Relaxed structures: I-42d AgInS2(110) on Cmcm InI(111)

1 cell of AgInS2(110) on 1 of InI(111), with [1-11] along [10-1]; the film is strained by −0.8% and −4.5% in the plane and +3.4% along its normal. The learned potential PET-MAD placed the film on the substrate, for up to three pairs of terminations. DFT then relaxed up to 6 Å on each side of the interface, with the rest of the substrate held and the rest of the film rigid, and the same atoms of each slab alone.

The interface (11 Ag, 14 I, 25 In and 22 S atoms), relaxed in r2SCAN+rVV10:
72
Lattice="6.7627 0 0 -1.7405 6.5365 0 0 0 60.48" pbc="T T F"
In 1.951 0.088 7.806
I 5.193 0.666 7.838
I 1.822 3.262 8.522
In 5.273 3.67 8.753
In 3.583 5.823 10.796
I 0.202 6.407 11.058
I 5.346 2.374 11.745
In 1.987 3.032 11.852
In 0.422 4.93 14.193
I 3.803 5.498 14.346
I 2.162 1.492 15.023
In 5.544 2.061 15.175
In 3.903 4.056 17.458
I 0.521 4.625 17.61
I 5.643 0.619 18.288
In 2.262 1.187 18.44
In 0.621 3.182 20.723
I 4.003 3.751 20.875
I 0.621 6.281 21.553
In 5.743 0.313 21.705
In 4.29 2.235 24.122
I 0.792 2.862 24.21
I 4.158 5.369 24.706
In 0.689 6.008 24.786
I 4.38 1.97 27.442
In 1.158 1.206 27.456
In 4.256 5.119 28.027
I 0.923 4.48 28.323
S 1.548 0.997 30.321
In 1.682 3.345 30.85
S 3.981 4.239 30.851
Ag 6.245 0.183 31.289
Ag 2.159 0.247 32.651
In 4.984 3.409 32.925
S 0.542 4.221 32.854
S 4.635 0.971 32.995
In 5.744 0.137 35.033
S 1.334 0.862 35.036
S 3.903 4.225 34.992
Ag 1.508 3.386 35.055
S 4.7 0.902 37.124
In 2.366 0.14 37.172
Ag 4.852 3.425 37.179
S 0.489 4.222 37.222
Ag 5.729 0.16 39.324
S 1.363 0.953 39.273
In 1.493 3.409 39.322
S 3.828 4.173 39.373
S 0.449 4.17 41.421
Ag 2.341 0.157 41.476
S 4.741 0.954 41.52
In 4.877 3.408 41.469
In 5.745 0.14 43.62
Ag 1.477 3.428 43.621
S 3.874 4.221 43.57
S 1.317 0.905 43.671
S 4.7 0.902 45.718
In 2.366 0.14 45.766
Ag 4.852 3.425 45.773
S 0.489 4.222 45.817
Ag 5.789 0.131 47.86
S 1.421 0.947 47.92
In 1.511 3.412 47.898
S 3.849 4.141 47.975
S 0.389 4.278 49.912
S 4.681 0.843 50.049
In 4.891 3.288 50.06
Ag 2.142 0.307 50.361
Ag 1.729 3.045 51.596
In 4.486 6.456 51.705
S 3.967 4.127 52.172
S 1.371 0.891 52.688

The strained slab of I-42d AgInS2(110) alone (11 Ag, 11 In and 22 S atoms), relaxed in r2SCAN+rVV10:
44
Lattice="6.7627 0 0 -1.7405 6.5365 0 0 0 35.84" pbc="T T F"
S 1.339 0.92 6.693
S 3.916 4.125 7.229
In 1.804 3.009 7.688
Ag 6.122 0.035 7.808
Ag 2.122 0.288 8.996
In 4.962 3.437 9.344
S 0.517 4.257 9.355
S 4.583 0.993 9.487
S 3.871 4.222 11.427
In 5.714 0.133 11.504
S 1.315 0.834 11.463
Ag 1.484 3.353 11.554
In 2.332 0.154 13.628
S 4.667 0.916 13.58
Ag 4.819 3.44 13.635
S 0.456 4.237 13.678
S 1.33 0.967 15.729
Ag 5.695 0.174 15.78
In 1.46 3.423 15.778
S 3.795 4.188 15.829
Ag 2.308 0.172 17.932
In 4.843 3.423 17.925
S 0.415 4.185 17.877
S 4.707 0.968 17.976
S 3.841 4.236 20.026
In 5.712 0.155 20.076
S 1.283 0.92 20.127
Ag 1.444 3.443 20.077
In 2.332 0.154 22.222
S 4.667 0.916 22.174
Ag 4.819 3.44 22.229
S 0.456 4.237 22.273
Ag 5.756 0.146 24.316
S 1.388 0.962 24.376
In 1.477 3.426 24.354
S 3.815 4.156 24.43
S 0.355 4.293 26.368
S 4.648 0.857 26.505
In 4.857 3.302 26.515
Ag 2.108 0.321 26.817
Ag 1.695 3.059 28.052
In 4.452 6.47 28.161
S 3.934 4.141 28.628
S 1.338 0.905 29.144
